Relaxed structures from a DFT study of Sb substituting for Si at the coincidence interface of B20 CoSi(001) with O-terminated α-quartz SiO2(0001)

They can include metastable forms and reference structures, such as a clean host or a free molecule. Learned potentials proposed many of the starting structures, and made any amorphous part.

A periodic cell (Co81O84SbSi115, net moment 23.4 μB), relaxed in r2SCAN with the first 53 atoms held:
281
Lattice="8.7644 0 0 -4.3822 17.5288 0 0.4487 0.4788 22.386" pbc="T T T"
Si 4.961 2.106 0.055
Si 5.24 7.024 0.192
Co 1.742 8.999 0.379
Si 0.798 11.449 0.407
Si 0.875 2.585 0.453
Si -3.545 15.672 0.505
Si 0.904 15.664 0.513
Co 1.72 0.313 0.612
Co 6.08 4.742 0.554
Co 1.71 4.808 0.555
Si 0.775 6.864 0.585
Co 6.117 9.206 0.722
Co 1.696 13.531 0.729
Co 6.09 0.322 0.773
Co -2.66 13.545 0.801
Si -0.496 4.602 1.247
Si 8.269 0.207 1.279
Si -0.508 8.976 1.32
Si 3.877 13.313 1.329
Si 3.868 0.141 1.441
Co 3.057 2.437 1.383
Si 3.843 4.599 1.356
Co -1.408 6.84 1.446
Co 3.075 6.915 1.446
Si 3.875 9.056 1.356
Co -1.292 11.284 1.366
Si -0.504 13.457 1.439
Co 7.423 2.461 1.516
Co 2.893 11.208 1.535
Co -1.381 15.606 1.588
Co 3.031 15.618 1.562
Si 5.923 9.866 20.24
Si 1.779 1.91 20.289
Si 1.935 6.838 20.293
Si 1.665 12.05 20.29
Si -2.712 14.77 20.303
Si 1.408 17.558 20.334
Si 5.902 5.007 20.362
O 5.599 11.293 20.96
O 2.257 5.487 21.055
O 2.32 0.68 21.152
O 5.605 1.396 21.216
O 0.958 2.953 21.24
O -2.026 13.551 21.185
O 5.63 6.295 21.336
O 5.339 15.816 21.296
O 1.158 16.252 21.252
O 1.503 8 21.426
O 6.083 8.739 21.401
O 1.635 10.843 21.438
O 1.351 13.187 21.415
O 6.093 3.86 21.544
Si -2.283 12.115 22.076
Co 0.812 1.565 2.694
Co 5.179 1.573 2.744
Si 1.698 3.798 2.688
Si 6.03 3.769 2.68
Co 0.802 5.926 2.728
Co 5.167 5.914 2.714
Si 6.021 8.146 2.744
Si 1.682 8.171 2.706
Co 0.766 10.274 2.668
Co 5.169 10.332 2.788
Si -2.741 12.509 2.774
Si 1.652 12.557 2.795
Co 0.786 14.713 2.849
Co 5.144 14.695 2.797
Si -2.724 16.944 2.776
Si 1.687 16.933 2.809
Si -1.344 5.959 3.533
Si 3.037 5.968 3.55
Si -1.374 10.343 3.534
Si 3.037 1.588 3.554
Si 7.431 1.576 3.565
Co -0.428 3.709 3.636
Co 3.927 3.71 3.616
Co -0.443 8.106 3.635
Co 3.919 8.102 3.642
Si 3.026 10.341 3.586
Si -1.367 14.726 3.642
Si 3.033 14.733 3.628
Co -0.458 12.465 3.667
Co 3.903 12.477 3.708
Co -0.437 16.871 3.711
Co 3.943 16.883 3.679
Co 6.121 4.623 4.849
Co 1.725 0.282 4.921
Co 6.112 0.284 4.944
Si 5.224 2.401 4.95
Co 1.731 4.631 4.876
Si 0.848 6.765 4.946
Si 5.229 6.763 4.941
Co 1.704 9.047 4.895
Co 6.082 9.011 4.897
Co -2.678 13.406 4.942
Si 0.868 2.401 4.96
Si 0.822 11.16 4.982
Si 5.232 11.163 4.986
Co 1.718 13.396 4.951
Si -3.554 15.549 5.016
Si 0.844 15.555 5.061
Si -0.515 4.602 5.745
Si 3.837 0.202 5.849
Si 8.235 0.197 5.831
Co 3.005 2.418 5.838
Co 7.354 2.458 5.796
Si 3.857 4.571 5.752
Co -1.393 6.824 5.792
Co 2.975 6.821 5.806
Si -0.558 8.976 5.772
Si 3.839 8.954 5.778
Co -1.403 11.208 5.842
Si -0.516 13.351 5.811
Si 3.848 13.369 5.835
Co -1.412 15.627 5.843
Co 2.925 11.243 5.871
Co 2.973 15.611 5.868
Co 0.771 1.529 7.088
Co 5.202 1.499 7.075
Si 1.679 3.73 7.127
Co 0.812 5.892 7.089
Co 5.168 5.88 7.059
Si 6.032 8.13 7.115
Co 0.786 10.249 7.09
Co 5.112 10.284 7.093
Si 6.073 3.724 7.185
Si 1.659 8.118 7.161
Si -2.751 12.517 7.197
Co 0.803 14.677 7.191
Co 5.14 14.696 7.168
Si -2.731 16.924 7.233
Si 1.656 16.931 7.321
Si 1.631 12.491 7.405
Si -1.402 14.627 7.817
Co -0.436 3.758 7.934
Si 3.018 5.932 7.933
Si 7.437 5.967 7.933
Si 7.393 1.523 7.961
Si 3.142 1.572 8.047
Co 3.924 3.702 7.954
Co -0.488 8.111 8.004
Co 3.885 8.056 8.026
Si 2.983 10.31 7.968
Si -1.302 10.368 8.015
Co -0.57 12.531 8.03
Co 3.892 12.46 8.027
Si 2.966 14.699 7.96
Co 3.888 16.916 8.1
Co -0.514 16.813 8.225
Co 6.136 4.683 9.232
Co 6.042 9.038 9.174
Co 1.7 0.422 9.264
Co 1.695 4.612 9.279
Si 5.244 6.783 9.327
Co 1.752 8.946 9.275
Si 0.8 6.771 9.416
Co -2.732 13.394 9.36
Co 1.74 16.024 9.448
Si 0.685 2.416 9.52
Si 5.235 11.136 9.457
Co 0.704 11.192 9.547
Co 5.439 0.885 9.614
Co 1.941 13.415 9.606
Si -2.564 15.734 9.625
Co 7.16 2.654 9.84
Co -0.275 14.569 9.768
Si 4.005 4.707 9.924
Co 4.075 15.072 9.854
Co -1.407 6.818 10.135
Si 3.945 9.044 10.148
Co 3.016 11.115 10.076
Co 3.021 2.495 10.213
Si -0.508 4.659 10.199
Co 2.943 6.684 10.211
Si 3.227 17.682 10.191
Si -1.038 12.444 10.434
Sb -0.583 9.151 10.451
Si -0.83 17.643 10.509
Si 4.114 12.938 10.674
Si 1.626 14.873 11.311
Si 5.694 2.19 11.404
Si 1.881 5.13 11.43
O 3.926 8.051 11.563
O 3.796 17.714 11.759
O 0.208 4.925 11.919
Si 2.17 10.651 11.914
O 4.265 2.866 11.98
O 6.985 6.625 12.028
O -1.317 12.171 12.052
O 0.18 14.871 12.145
O -1.095 17.104 12.061
O 4.408 13.012 12.31
O 0.737 10.693 12.643
O 2.658 14.961 12.579
O 6.456 1.877 12.83
O 2.537 4.595 12.824
Si -0.733 5.915 12.957
Si 7.815 1.007 13.112
Si 3.765 8.495 13.138
O 2.971 9.892 13.101
Si -0.541 15.986 13.097
Si 3.635 3.532 13.345
Si -0.564 11.411 13.261
Si 3.558 13.877 13.373
O 0.29 1.933 13.611
O 0.377 6.86 13.669
O 5.159 8.811 13.84
O 2.949 7.367 13.942
O -1.452 10.256 13.938
O -1.684 15.218 13.926
O 7.388 4.91 14.039
O 0.492 16.709 14.094
O 2.875 2.374 14.157
O 4.773 4.288 14.167
O 2.615 12.862 14.201
O 4.537 14.696 14.321
O 3.046 17.521 14.304
O 0.019 12.41 14.378
Si 1.571 7.061 14.744
Si 1.414 2.029 14.784
Si 6.19 9.535 14.838
Si 6.14 4.557 14.993
Si -2.766 14.649 14.977
Si 1.709 17.076 15.089
Si 1.43 12.362 15.172
O 1.504 0.588 15.486
O -2.458 13.138 15.466
O 1.767 5.725 15.612
O 1.214 8.308 15.699
O 6.779 8.328 15.735
O 1.819 10.88 15.664
O 6.527 3.214 15.781
O 5.527 10.651 15.817
O 1.081 3.182 15.865
O 2.118 15.751 15.909
O 5.867 5.806 15.976
O 5.599 0.739 16.066
O -2.842 15.577 16.28
O 1.208 13.319 16.433
Si 1.473 9.615 16.601
Si 5.844 12.054 16.577
Si 1.408 4.55 16.663
Si 6.151 7.207 16.723
Si -2.982 17.111 16.74
Si 5.979 2.116 16.832
Si 1.56 14.764 17.051
O 4.737 7.72 17.314
O 4.48 12.554 17.304
O 0.125 9.967 17.413
O 4.668 2.711 17.543
O 0.074 4.929 17.49
O 4.362 17.275 17.495
O 2.685 4.418 17.643
O 2.686 9.347 17.627
O 0.215 15.4 17.645
O -1.717 11.86 17.654
O -1.698 17.357 17.681
O 7.164 1.855 17.888
O 7.228 7.001 17.899
O 2.728 14.477 18.128
Si 3.816 8.49 18.392
Si -0.634 10.942 18.441
Si 3.764 3.607 18.535
Si -0.683 16.427 18.519
Si 8.16 0.794 18.592
Si -0.532 5.943 18.593
Si 3.808 13.349 18.551
O 0.689 1.551 19.144
O 4.735 9.536 19.221
O 0.444 11.858 19.24
O 0.321 17.508 19.16
O 4.747 4.66 19.311
O 0.66 6.752 19.287
O 4.983 14.107 19.321
O 3.165 7.443 19.418
O -1.425 9.999 19.488
O 3.044 12.262 19.494
O -1.52 15.482 19.51
O 3.029 2.666 19.586
O 7.339 5.114 19.657
O 2.911 17.547 19.717

A periodic cell (Co81O84SbSi115, net moment 21.5 μB), relaxed in r2SCAN with the first 53 atoms held:
281
Lattice="8.7644 0 0 -4.3822 17.5288 0 0.4487 0.4788 22.386" pbc="T T T"
Si 4.961 2.106 0.055
Si 5.24 7.024 0.192
Co 1.742 8.999 0.379
Si 0.798 11.449 0.407
Si 0.875 2.585 0.453
Si -3.545 15.672 0.505
Si 0.904 15.664 0.513
Co 1.72 0.313 0.612
Co 6.08 4.742 0.554
Co 1.71 4.808 0.555
Si 0.775 6.864 0.585
Co 6.117 9.206 0.722
Co 1.696 13.531 0.729
Co 6.09 0.322 0.773
Co -2.66 13.545 0.801
Si -0.496 4.602 1.247
Si 8.269 0.207 1.279
Si -0.508 8.976 1.32
Si 3.877 13.313 1.329
Si 3.868 0.141 1.441
Co 3.057 2.437 1.383
Si 3.843 4.599 1.356
Co -1.408 6.84 1.446
Co 3.075 6.915 1.446
Si 3.875 9.056 1.356
Co -1.292 11.284 1.366
Si -0.504 13.457 1.439
Co 7.423 2.461 1.516
Co 2.893 11.208 1.535
Co -1.381 15.606 1.588
Co 3.031 15.618 1.562
Si 5.923 9.866 20.24
Si 1.779 1.91 20.289
Si 1.935 6.838 20.293
Si 1.665 12.05 20.29
Si -2.712 14.77 20.303
Si 1.408 17.558 20.334
Si 5.902 5.007 20.362
O 5.599 11.293 20.96
O 2.257 5.487 21.055
O 2.32 0.68 21.152
O 5.605 1.396 21.216
O 0.958 2.953 21.24
O -2.026 13.551 21.185
O 5.63 6.295 21.336
O 5.339 15.816 21.296
O 1.158 16.252 21.252
O 1.503 8 21.426
O 6.083 8.739 21.401
O 1.635 10.843 21.438
O 1.351 13.187 21.415
O 6.093 3.86 21.544
Si -2.283 12.115 22.076
Co 0.819 1.57 2.699
Co 5.182 1.576 2.749
Si 1.707 3.8 2.697
Si 6.035 3.771 2.688
Co 0.813 5.926 2.728
Co 5.174 5.913 2.715
Si 6.029 8.149 2.743
Si 1.692 8.173 2.705
Co 0.773 10.276 2.665
Co 5.178 10.335 2.787
Si -2.735 12.514 2.773
Si 1.659 12.561 2.794
Co 0.791 14.716 2.849
Co 5.147 14.701 2.797
Si 1.691 16.938 2.81
Si -2.72 16.95 2.781
Si -1.333 5.958 3.532
Si -1.364 10.351 3.531
Si 3.042 1.596 3.563
Si 7.44 1.584 3.57
Co -0.418 3.711 3.645
Co 3.936 3.715 3.627
Si 3.049 5.971 3.555
Co -0.429 8.11 3.63
Co 3.932 8.103 3.644
Si 3.039 10.344 3.582
Si -1.359 14.736 3.642
Si 3.037 14.741 3.631
Co -0.45 12.471 3.666
Co 3.911 12.484 3.705
Co -0.43 16.882 3.713
Co 3.943 16.89 3.682
Co 1.729 0.29 4.932
Co 6.121 0.301 4.946
Co 1.756 4.637 4.892
Co 6.134 4.621 4.861
Si 0.878 6.774 4.945
Si 5.243 6.766 4.939
Co 6.096 9.025 4.891
Co 1.724 9.052 4.888
Co -2.672 13.418 4.935
Si 0.887 2.417 4.977
Si 5.232 2.409 4.966
Si 0.839 11.166 4.975
Si 5.246 11.174 4.985
Co 1.729 13.399 4.952
Si -3.547 15.564 5.014
Si 0.85 15.565 5.059
Si 8.24 0.207 5.839
Co 7.365 2.472 5.826
Si -0.49 4.615 5.75
Si 3.876 4.582 5.786
Co -1.375 6.841 5.755
Co 3.007 6.825 5.823
Si -0.533 8.999 5.751
Si 3.858 8.961 5.781
Co -1.384 11.226 5.836
Si -0.509 13.367 5.804
Si 3.86 13.379 5.827
Co -1.404 15.637 5.842
Si 3.843 0.216 5.855
Co 3.023 2.439 5.864
Co 2.947 11.241 5.86
Co 2.974 15.627 5.87
Co 0.759 1.549 7.102
Co 5.206 1.502 7.099
Co 0.861 5.902 7.085
Co 5.196 5.914 7.067
Si 6.062 8.162 7.095
Co 0.83 10.247 7.081
Co 5.136 10.296 7.097
Si 6.073 3.728 7.213
Si 1.726 3.751 7.183
Si 1.705 8.12 7.165
Si -2.733 12.536 7.185
Co 0.812 14.682 7.186
Co 5.148 14.714 7.162
Si -2.733 16.938 7.222
Si 1.659 16.934 7.34
Si 1.652 12.49 7.379
Si -1.397 14.646 7.82
Co -0.404 3.743 7.939
Si -1.239 6.048 7.883
Co -0.436 8.138 7.947
Si 2.972 14.689 7.948
Si 7.386 1.533 8
Co 3.941 3.744 8.029
Si 3.064 5.939 8.017
Si 3.001 10.303 7.964
Si -1.253 10.418 8.011
Co 3.912 12.474 7.997
Co -0.541 12.575 8.028
Si 3.156 1.591 8.073
Co 3.901 8.083 8.06
Co 3.886 16.92 8.113
Co -0.511 16.805 8.227
Co 6.321 4.814 9.129
Co 1.68 0.409 9.249
Co 6.135 9.089 9.162
Co 1.68 4.648 9.334
Si 5.372 6.877 9.273
Co 1.739 8.955 9.375
Co -2.732 13.397 9.351
Si 0.818 6.822 9.451
Si 5.227 11.136 9.452
Co 0.666 11.154 9.513
Co 1.746 15.983 9.475
Co 5.451 0.805 9.644
Si 0.658 2.42 9.553
Co 1.945 13.384 9.579
Si -2.611 15.728 9.608
Co -0.26 14.53 9.772
Co 4.052 15.047 9.847
Co 7.097 2.682 9.867
Si -0.518 9.15 10.033
Co 2.961 11.089 10.016
Co 2.958 2.358 10.244
Si -0.481 4.747 10.192
Co -1.308 7.045 10.152
Si 4.022 9.062 10.168
Si 3.248 17.651 10.207
Co 2.903 6.775 10.297
Sb 4.304 4.656 10.395
Si -1.056 12.357 10.4
Si -0.855 17.554 10.503
Si 4.073 12.925 10.614
Si 1.665 14.749 11.325
Si 5.653 1.992 11.478
Si 1.822 5.116 11.507
Si 1.626 10.045 11.453
O 4.039 8.098 11.596
O 3.845 17.662 11.763
O 0.125 4.956 11.938
O 7.088 6.846 12.011
O -1.328 12.066 12.009
O -1.163 16.992 12.044
O 4.188 2.507 12.146
O 0.186 14.817 12.094
O 0.148 9.944 12.238
O 4.342 12.811 12.241
O 2.631 14.771 12.644
O 2.412 4.364 12.845
O 2.484 9.714 12.828
O 6.527 1.804 12.855
Si -0.756 6.007 12.968
Si 7.891 0.946 13.129
Si 3.6 8.589 13.105
Si -0.59 11.117 13.095
Si -0.468 15.95 13.075
Si 3.58 3.385 13.402
Si 3.67 13.757 13.359
O 0.351 1.895 13.614
O 0.414 6.83 13.718
O 4.837 9.245 13.866
O 0.473 12.016 13.909
O 0.627 16.776 13.914
O 7.264 5.026 14.007
O 2.981 7.37 13.971
O 4.785 14.668 14.044
O 4.725 4.252 14.104
O -1.567 10.349 14.095
O -1.443 15.186 14.095
O 3.15 17.464 14.334
O 2.895 2.307 14.368
O 2.94 12.828 14.449
Si 1.609 7.029 14.781
Si 1.389 1.982 14.868
Si 6.03 9.587 14.882
Si 6.067 4.536 14.966
Si -2.668 14.593 14.958
Si 1.759 17.038 15.037
Si 1.586 12.219 15.064
O 1.414 0.535 15.549
O 6.555 8.206 15.543
O -2.411 13.072 15.461
O 1.818 5.673 15.617
O 6.501 3.176 15.707
O 1.951 10.799 15.726
O 1.228 8.249 15.764
O 2.06 15.665 15.822
O 1.003 3.154 15.909
O 5.631 0.686 16.027
O 5.756 5.707 16.034
O 5.528 10.598 16.039
O 1.022 13.252 16.179
O -2.939 15.492 16.259
Si 1.475 9.571 16.649
Si 5.873 12.06 16.64
Si 1.415 4.518 16.677
Si 6.075 7.152 16.678
Si 6 2.073 16.786
Si -3.019 17.017 16.767
Si 1.466 14.633 16.91
O 4.707 7.695 17.337
O 4.516 12.583 17.337
O 0.091 9.983 17.37
O 4.709 2.661 17.547
O 0.097 4.945 17.503
O 2.703 4.352 17.633
O 0.165 15.302 17.575
O 4.36 17.173 17.579
O 2.624 9.298 17.74
O -1.689 11.931 17.722
O -1.695 17.263 17.65
O 7.212 1.816 17.816
O 7.249 7.021 17.782
O 2.619 14.325 17.999
Si 3.813 8.467 18.433
Si -0.629 10.946 18.444
Si 3.793 3.562 18.528
Si -0.661 16.354 18.488
Si 8.174 0.775 18.596
Si -0.534 5.988 18.56
Si 3.786 13.354 18.551
O 0.703 1.552 19.128
O 0.359 17.432 19.122
O 4.736 9.53 19.227
O 0.472 11.842 19.224
O 4.758 4.628 19.308
O 0.661 6.789 19.271
O 4.913 14.185 19.332
O 3.207 7.405 19.466
O -1.423 9.997 19.486
O 3.062 12.266 19.526
O -1.497 15.443 19.514
O 3.05 2.637 19.59
O 7.321 5.179 19.631
O 2.918 17.584 19.748

A periodic cell (Co81O84SbSi115, net moment 21.8 μB), relaxed in r2SCAN with the first 53 atoms held:
281
Lattice="8.7644 0 0 -4.3822 17.5288 0 0.4487 0.4788 22.386" pbc="T T T"
Si 4.961 2.106 0.055
Si 5.24 7.024 0.192
Co 1.742 8.999 0.379
Si 0.798 11.449 0.407
Si 0.875 2.585 0.453
Si -3.545 15.672 0.505
Si 0.904 15.664 0.513
Co 1.72 0.313 0.612
Co 6.08 4.742 0.554
Co 1.71 4.808 0.555
Si 0.775 6.864 0.585
Co 6.117 9.206 0.722
Co 1.696 13.531 0.729
Co 6.09 0.322 0.773
Co -2.66 13.545 0.801
Si -0.496 4.602 1.247
Si 8.269 0.207 1.279
Si -0.508 8.976 1.32
Si 3.877 13.313 1.329
Si 3.868 0.141 1.441
Co 3.057 2.437 1.383
Si 3.843 4.599 1.356
Co -1.408 6.84 1.446
Co 3.075 6.915 1.446
Si 3.875 9.056 1.356
Co -1.292 11.284 1.366
Si -0.504 13.457 1.439
Co 7.423 2.461 1.516
Co 2.893 11.208 1.535
Co -1.381 15.606 1.588
Co 3.031 15.618 1.562
Si 5.923 9.866 20.24
Si 1.779 1.91 20.289
Si 1.935 6.838 20.293
Si 1.665 12.05 20.29
Si -2.712 14.77 20.303
Si 1.408 17.558 20.334
Si 5.902 5.007 20.362
O 5.599 11.293 20.96
O 2.257 5.487 21.055
O 2.32 0.68 21.152
O 5.605 1.396 21.216
O 0.958 2.953 21.24
O -2.026 13.551 21.185
O 5.63 6.295 21.336
O 5.339 15.816 21.296
O 1.158 16.252 21.252
O 1.503 8 21.426
O 6.083 8.739 21.401
O 1.635 10.843 21.438
O 1.351 13.187 21.415
O 6.093 3.86 21.544
Si -2.283 12.115 22.076
Co 0.816 1.556 2.702
Si 1.704 3.796 2.694
Si 6.034 3.768 2.681
Co 0.809 5.921 2.728
Co 5.172 5.909 2.714
Si 6.025 8.14 2.741
Si 1.686 8.165 2.703
Co 0.77 10.268 2.665
Co 5.184 1.57 2.754
Co 5.178 10.325 2.789
Si -2.738 12.504 2.766
Si 1.656 12.552 2.792
Co 0.792 14.708 2.85
Co 5.148 14.703 2.794
Si -2.72 16.944 2.781
Si 1.687 16.93 2.803
Si -1.336 5.95 3.531
Si -1.366 10.337 3.532
Si 3.041 1.591 3.563
Si 7.442 1.588 3.569
Co -0.417 3.705 3.643
Co 3.935 3.709 3.62
Si 3.043 5.961 3.551
Co -0.437 8.096 3.631
Co 3.93 8.09 3.641
Si 3.034 10.326 3.578
Si -1.358 14.727 3.638
Si 3.036 14.725 3.623
Co -0.442 12.456 3.672
Co 3.904 12.463 3.692
Co -0.428 16.879 3.71
Co 3.935 16.878 3.706
Co 1.727 0.283 4.931
Co 6.146 0.288 4.935
Co 1.743 4.625 4.89
Co 6.134 4.617 4.856
Si 0.86 6.756 4.948
Si 5.238 6.751 4.943
Co 1.717 9.027 4.883
Co 6.094 9 4.895
Co -2.658 13.389 4.921
Si 0.879 2.4 4.981
Si 5.241 2.409 4.953
Si 0.831 11.136 4.978
Si 5.247 11.151 4.985
Co 1.742 13.393 4.965
Si -3.529 15.55 5.001
Si 0.855 15.557 5.047
Si 3.852 0.211 5.845
Co 7.375 2.459 5.814
Si -0.499 4.596 5.76
Si 3.872 4.57 5.765
Co -1.385 6.801 5.782
Co 2.993 6.808 5.811
Si 3.852 8.938 5.776
Si -0.548 8.959 5.759
Co -1.386 11.194 5.846
Co 2.942 11.207 5.85
Si -0.524 13.341 5.804
Si 3.891 13.339 5.795
Co -1.395 15.628 5.83
Si 8.255 0.2 5.865
Co 3.019 2.423 5.853
Co 2.956 15.643 5.869
Co 0.775 1.521 7.133
Co 5.241 1.514 7.062
Co 0.831 5.885 7.097
Co 5.19 5.878 7.075
Si 6.048 8.113 7.116
Co 0.812 10.195 7.078
Co 5.144 10.247 7.09
Co 0.782 14.645 7.144
Co 5.22 14.697 7.101
Si 1.701 3.728 7.156
Si 6.098 3.734 7.212
Si 1.688 8.093 7.163
Si -2.711 12.512 7.198
Si -2.701 16.941 7.251
Si 1.619 12.411 7.376
Si 1.695 16.963 7.374
Si -1.396 14.66 7.838
Si 7.456 5.969 7.945
Co -0.462 8.071 7.95
Co 3.93 12.379 7.947
Si 7.399 1.554 7.994
Co 3.95 3.714 7.976
Co -0.411 3.763 7.97
Si 3.037 5.929 7.953
Si 2.997 10.258 7.96
Si -1.261 10.383 8.039
Co -0.537 12.555 8.044
Si 3.195 1.577 8.057
Co 3.893 8.052 8.058
Co -0.458 16.846 8.103
Sb 3.04 14.645 8.24
Co 3.947 16.945 8.32
Co 6.113 9.04 9.175
Co 1.807 0.419 9.294
Co 1.713 4.622 9.31
Co 6.161 4.713 9.259
Si 5.295 6.807 9.353
Co 1.736 8.91 9.375
Co -2.757 13.402 9.37
Si 0.815 6.795 9.459
Co 0.628 11.055 9.488
Si 5.225 11.111 9.451
Co 5.35 1.021 9.605
Si 0.709 2.399 9.574
Si -2.854 15.729 9.574
Co 1.557 16.187 9.675
Co 1.594 13.244 9.808
Co -0.463 14.824 9.843
Co 7.169 2.681 9.88
Si 4.03 4.723 9.95
Si -0.542 9.066 10.027
Co 2.928 11.077 10.009
Co -1.339 6.964 10.138
Co 3.045 2.484 10.231
Si -0.492 4.723 10.211
Co 2.968 6.694 10.239
Si 3.995 9.045 10.159
Si 7.515 0.33 10.272
Si -0.88 12.567 10.409
Co 3.806 15.232 10.499
Si -0.683 17.278 10.487
Si 4.087 12.86 10.646
Si 5.695 2.231 11.445
Si 1.49 14.832 11.445
Si 1.894 5.136 11.456
Si 1.598 10.037 11.45
O 4.026 8.074 11.584
O 3.761 17.746 11.819
O 0.206 4.971 11.929
O 4.249 2.852 12.021
O 7.083 6.779 12.011
O -1.227 12.185 11.984
O -1.05 16.953 12.091
O 0.141 9.988 12.259
O 4.364 12.7 12.28
O 2.898 14.842 12.389
O 0.42 14.857 12.681
O 2.476 9.703 12.809
O 6.471 1.935 12.872
O 2.521 4.586 12.855
Si -0.714 5.992 12.962
Si 3.595 8.582 13.091
Si -0.597 11.178 13.082
Si 7.827 1.069 13.171
Si 3.729 13.764 13.31
Si -0.425 16.084 13.309
Si 3.629 3.535 13.38
O 0.314 1.995 13.632
O 0.41 6.872 13.716
O 4.816 9.242 13.87
O 7.341 4.995 14.014
O 2.983 7.369 13.96
O -1.654 10.434 14.014
O 0.433 12.02 13.981
O 4.853 14.656 13.994
O 0.531 17.075 14.138
O 2.891 2.384 14.216
O 4.77 4.3 14.184
O -1.466 15.396 14.313
O 2.848 12.985 14.392
O 3.112 17.595 14.389
Si 1.424 2.05 14.823
Si 1.608 7.081 14.775
Si 6.005 9.655 14.863
Si 6.138 4.58 15
Si -2.702 14.682 15.04
Si 1.57 12.293 15.082
Si 1.764 17.167 15.171
O 1.5 0.596 15.499
O -2.389 13.176 15.549
O 1.811 5.746 15.645
O 6.577 8.313 15.569
O 1.25 8.343 15.715
O 6.559 3.234 15.778
O 2.014 10.895 15.753
O 2.059 15.725 15.828
O 1.086 3.2 15.907
O 5.843 5.788 16.024
O 5.498 10.684 16.001
O 1.015 13.312 16.21
O 5.738 0.75 16.261
O -3.147 15.572 16.299
Si 1.497 9.644 16.632
Si 1.397 4.582 16.688
Si 6.101 7.235 16.685
Si 5.855 12.115 16.662
Si -3.087 17.121 16.745
Si 6.01 2.206 16.903
Si 1.453 14.702 16.922
O 4.702 7.732 17.322
O 0.097 10.049 17.337
O 4.479 12.633 17.327
O 4.251 17.41 17.449
O 4.642 2.79 17.508
O 0.038 4.991 17.455
O 0.138 15.38 17.55
O 2.631 4.452 17.718
O 2.615 9.325 17.743
O -1.783 17.282 17.684
O 7.248 7.101 17.817
O -1.73 11.938 17.761
O 7.146 2.042 18.036
O 2.596 14.387 18.027
Si 3.803 8.485 18.429
Si -0.64 10.959 18.446
Si -0.703 16.395 18.494
Si 8.124 0.887 18.615
Si 3.742 3.631 18.554
Si -0.553 6.019 18.554
Si 3.76 13.395 18.553
O 0.705 1.561 19.14
O 0.321 17.46 19.146
O 4.729 9.539 19.233
O 0.459 11.848 19.237
O 4.73 4.666 19.334
O 0.661 6.779 19.273
O 4.903 14.201 19.335
O 3.197 7.415 19.455
O -1.423 9.987 19.477
O 3.05 12.286 19.514
O -1.497 15.44 19.513
O 3.045 2.646 19.59
O 7.306 5.188 19.61
O 2.907 17.58 19.72
